Relaxed structures: P63/mmc C(0001) on Pm-3m LaPd3(100)

10 cells of C(0001) on 3 of LaPd3(100), with [1-100] along [010]; the film is strained by +2.2% and −1.7% in the plane and +0.2% along its normal. The learned potential PET-MAD placed the film on the substrate, for up to three pairs of terminations. DFT then relaxed up to 6 Å on each side of the interface, with the rest of the substrate held and the rest of the film rigid, and the same atoms of each slab alone.

The interface (C80La9Pd27), relaxed in r2SCAN+rVV10:
116
Lattice="4.1837 0 0 0 12.5512 0 0 0 38.4" pbc="T T F"
Pd 4.179 2.089 7.475
Pd 2.089 4.179 7.474
Pd 4.179 6.273 7.475
Pd 2.089 8.363 7.474
Pd 4.179 10.457 7.475
Pd 2.089 12.547 7.474
La 0 -0.001 9.393
La 0 4.183 9.393
La 0 8.367 9.393
Pd 2.09 2.09 9.496
Pd 2.09 6.274 9.496
Pd 2.09 10.457 9.496
Pd 2.091 -0.001 11.553
Pd 0.002 2.092 11.554
Pd 2.091 4.183 11.553
Pd 0.002 6.276 11.554
Pd 2.091 8.366 11.553
Pd 0.002 10.459 11.554
La 0.001 0.017 13.606
Pd 2.093 2.09 13.613
La 0.001 4.164 13.602
Pd 2.093 6.259 13.592
La 0.001 8.369 13.564
Pd 2.093 10.476 13.594
Pd 0.002 6.271 15.647
Pd 2.094 8.371 15.645
Pd 2.093 0.044 15.724
Pd 2.094 4.134 15.718
Pd 0.002 10.463 15.657
Pd 0.001 2.091 15.768
Pd 2.094 6.291 17.375
Pd 2.094 10.44 17.392
Pd 2.094 2.093 17.575
La 0.004 8.361 17.874
La 0.003 4.247 17.96
La 0.002 12.491 17.968
C 1.392 2.123 20.608
C 2.798 2.123 20.606
C 0.705 5.885 20.648
C 3.485 5.886 20.65
C 1.395 7.142 20.648
C 2.801 7.143 20.645
C 1.393 9.651 20.648
C 2.799 9.654 20.647
C 0.705 0.869 20.667
C 3.481 0.868 20.667
C 0.706 3.377 20.667
C 3.482 3.377 20.667
C 1.393 4.631 20.652
C 2.8 4.632 20.652
C 0.71 8.396 20.688
C 3.481 8.399 20.689
C 0.705 10.909 20.654
C 3.484 10.911 20.654
C 1.391 12.165 20.655
C 2.799 12.164 20.655
C 0.734 0.879 23.986
C 2.134 0.88 23.985
C 0.043 2.134 23.985
C 2.826 2.135 23.983
C 0.732 3.39 23.985
C 2.133 3.39 23.985
C 0.043 4.645 23.988
C 2.826 4.644 23.987
C 0.734 5.9 23.989
C 2.134 5.898 23.987
C 0.045 7.155 23.991
C 2.828 7.152 23.987
C 0.737 8.41 23.991
C 2.139 8.409 23.991
C 0.045 9.664 23.989
C 2.826 9.666 23.989
C 0.736 10.919 23.991
C 2.137 10.923 23.987
C 0.045 12.174 23.986
C 2.828 12.178 23.99
C 0.512 0.879 27.337
C 3.295 0.879 27.337
C 1.203 2.135 27.337
C 2.604 2.134 27.337
C 0.512 3.389 27.337
C 3.295 3.39 27.337
C 1.203 4.645 27.337
C 2.604 4.645 27.337
C 0.512 5.9 27.337
C 3.295 5.9 27.337
C 1.203 7.155 27.337
C 2.604 7.155 27.337
C 0.512 8.41 27.337
C 3.295 8.41 27.337
C 1.203 9.665 27.337
C 2.604 9.665 27.337
C 0.512 10.92 27.337
C 3.295 10.92 27.337
C 1.203 12.175 27.337
C 2.604 12.175 27.337
C 0.549 0.869 30.854
C 1.95 0.869 30.854
C 2.641 2.124 30.854
C 4.042 2.124 30.854
C 0.549 3.379 30.854
C 1.95 3.379 30.854
C 2.641 4.634 30.854
C 4.042 4.634 30.854
C 0.549 5.889 30.854
C 1.95 5.889 30.854
C 2.641 7.144 30.854
C 4.042 7.144 30.854
C 0.549 8.399 30.854
C 1.95 8.399 30.854
C 2.641 9.655 30.854
C 4.042 9.655 30.854
C 0.549 10.91 30.854
C 1.95 10.91 30.854
C 2.641 12.165 30.854
C 4.042 12.165 30.854

The strained slab of P63/mmc C(0001) alone (C80), relaxed in r2SCAN+rVV10:
80
Lattice="4.1837 0 0 0 12.5512 0 0 0 24" pbc="T T F"
C 0.684 0.868 6.746
C 3.467 0.868 6.747
C 1.375 2.123 6.746
C 2.776 2.123 6.746
C 0.685 3.378 6.746
C 3.467 3.378 6.746
C 1.375 4.634 6.746
C 2.777 4.633 6.746
C 0.685 5.889 6.746
C 3.467 5.889 6.746
C 1.375 7.144 6.746
C 2.776 7.144 6.746
C 0.685 8.399 6.746
C 3.467 8.399 6.747
C 1.375 9.654 6.746
C 2.776 9.654 6.747
C 0.685 10.909 6.746
C 3.467 10.909 6.746
C 1.375 12.164 6.746
C 2.776 12.164 6.746
C 0.768 0.887 10.263
C 2.17 0.887 10.263
C 0.078 2.142 10.263
C 2.861 2.142 10.263
C 0.769 3.397 10.263
C 2.17 3.397 10.263
C 0.078 4.652 10.263
C 2.861 4.652 10.263
C 0.769 5.907 10.263
C 2.17 5.907 10.263
C 0.078 7.162 10.262
C 2.861 7.162 10.264
C 0.769 8.417 10.263
C 2.17 8.417 10.263
C 0.078 9.672 10.263
C 2.86 9.672 10.263
C 0.768 10.928 10.263
C 2.17 10.928 10.263
C 0.078 12.183 10.263
C 2.86 12.183 10.263
C 0.742 0.89 13.738
C 3.525 0.89 13.737
C 1.433 2.146 13.737
C 2.834 2.146 13.738
C 0.742 3.401 13.738
C 3.525 3.401 13.737
C 1.433 4.656 13.737
C 2.834 4.656 13.738
C 0.742 5.911 13.738
C 3.525 5.911 13.737
C 1.433 7.166 13.737
C 2.834 7.166 13.738
C 0.742 8.421 13.738
C 3.525 8.421 13.737
C 1.433 9.676 13.737
C 2.834 9.676 13.738
C 0.742 10.931 13.738
C 3.525 10.931 13.737
C 1.433 12.187 13.737
C 2.834 12.187 13.738
C 0.779 0.88 17.254
C 2.18 0.88 17.254
C 0.088 2.135 17.254
C 2.87 2.135 17.254
C 0.779 3.39 17.254
C 2.18 3.39 17.254
C 0.088 4.645 17.254
C 2.87 4.645 17.254
C 0.779 5.9 17.254
C 2.18 5.9 17.254
C 0.088 7.155 17.254
C 2.87 7.155 17.254
C 0.779 8.411 17.254
C 2.18 8.411 17.254
C 0.088 9.666 17.254
C 2.87 9.666 17.254
C 0.779 10.921 17.254
C 2.18 10.921 17.254
C 0.088 12.176 17.254
C 2.87 12.176 17.254

The interface (C80La9Pd27), relaxed in r2SCAN+rVV10:
116
Lattice="4.1837 0 0 0 12.5512 0 0 0 38.4" pbc="T T F"
La 0 0.001 7.418
La 0 4.184 7.418
La 0 8.368 7.418
Pd 2.091 2.088 7.8
Pd 2.091 6.271 7.8
Pd 2.091 10.455 7.8
Pd 0.001 2.091 9.622
Pd 2.091 4.181 9.621
Pd 0.001 6.275 9.622
Pd 2.091 8.364 9.621
Pd 0.001 10.459 9.622
Pd 2.091 12.548 9.621
Pd 2.089 2.091 11.736
Pd 2.089 6.274 11.736
Pd 2.089 10.458 11.736
La 4.179 4.182 11.752
La 4.179 8.366 11.752
La 4.179 12.55 11.752
Pd 4.18 2.09 13.796
Pd 2.088 4.183 13.809
Pd 4.181 6.274 13.796
Pd 2.089 8.367 13.809
Pd 4.181 10.459 13.796
Pd 2.088 12.55 13.809
La 4.181 -0.001 15.933
Pd 2.088 2.091 15.857
La 4.18 4.183 15.931
Pd 2.09 6.274 15.858
La 4.183 8.367 15.93
Pd 2.09 10.46 15.859
Pd 2.089 0.001 17.906
Pd 4.168 2.093 17.893
Pd 2.085 4.18 17.905
Pd 0.001 6.272 17.901
Pd 2.097 8.365 17.895
Pd 0.01 10.458 17.901
C 2.493 0.696 20.613
C 3.895 0.695 20.622
C 0.401 1.951 20.618
C 1.803 1.95 20.628
C 2.492 3.204 20.615
C 3.894 3.207 20.618
C 0.399 4.461 20.618
C 1.802 4.462 20.604
C 2.492 5.717 20.618
C 3.893 5.716 20.611
C 0.4 6.973 20.615
C 1.802 6.969 20.621
C 2.491 8.226 20.611
C 3.893 8.227 20.623
C 0.401 9.479 20.616
C 1.803 9.484 20.617
C 2.492 10.737 20.62
C 3.893 10.736 20.609
C 0.398 11.992 20.617
C 1.8 11.991 20.608
C 3.402 4.467 23.95
C 2.001 9.487 23.95
C 2.001 11.997 23.95
C 1.309 0.7 23.951
C 4.091 0.702 23.951
C 1.999 1.956 23.951
C 3.4 1.957 23.951
C 1.309 3.211 23.951
C 4.092 3.211 23.951
C 2.001 4.466 23.95
C 1.31 5.721 23.95
C 4.093 5.722 23.95
C 2.001 6.976 23.95
C 3.402 6.977 23.951
C 1.311 8.232 23.951
C 4.094 8.232 23.951
C 3.402 9.486 23.951
C 1.31 10.742 23.951
C 4.093 10.742 23.95
C 3.402 11.997 23.951
C 2.436 0.696 27.3
C 3.837 0.696 27.3
C 0.344 1.952 27.3
C 1.745 1.952 27.3
C 2.436 3.207 27.3
C 3.837 3.207 27.3
C 0.344 4.462 27.3
C 1.745 4.462 27.3
C 2.436 5.717 27.3
C 3.837 5.717 27.3
C 0.344 6.972 27.3
C 1.745 6.972 27.3
C 2.436 8.227 27.3
C 3.837 8.227 27.3
C 0.344 9.482 27.3
C 1.745 9.482 27.3
C 2.436 10.737 27.3
C 3.837 10.737 27.3
C 0.344 11.992 27.3
C 1.745 11.992 27.3
C 1.091 0.686 30.816
C 3.873 0.686 30.816
C 1.782 1.941 30.816
C 3.183 1.941 30.816
C 1.091 3.196 30.816
C 3.873 3.196 30.816
C 1.782 4.451 30.816
C 3.183 4.451 30.816
C 1.091 5.706 30.816
C 3.873 5.706 30.816
C 1.782 6.961 30.816
C 3.183 6.961 30.816
C 1.091 8.216 30.816
C 3.873 8.216 30.816
C 1.782 9.472 30.816
C 3.183 9.472 30.816
C 1.091 10.727 30.816
C 3.873 10.727 30.816
C 1.782 11.982 30.816
C 3.183 11.982 30.816
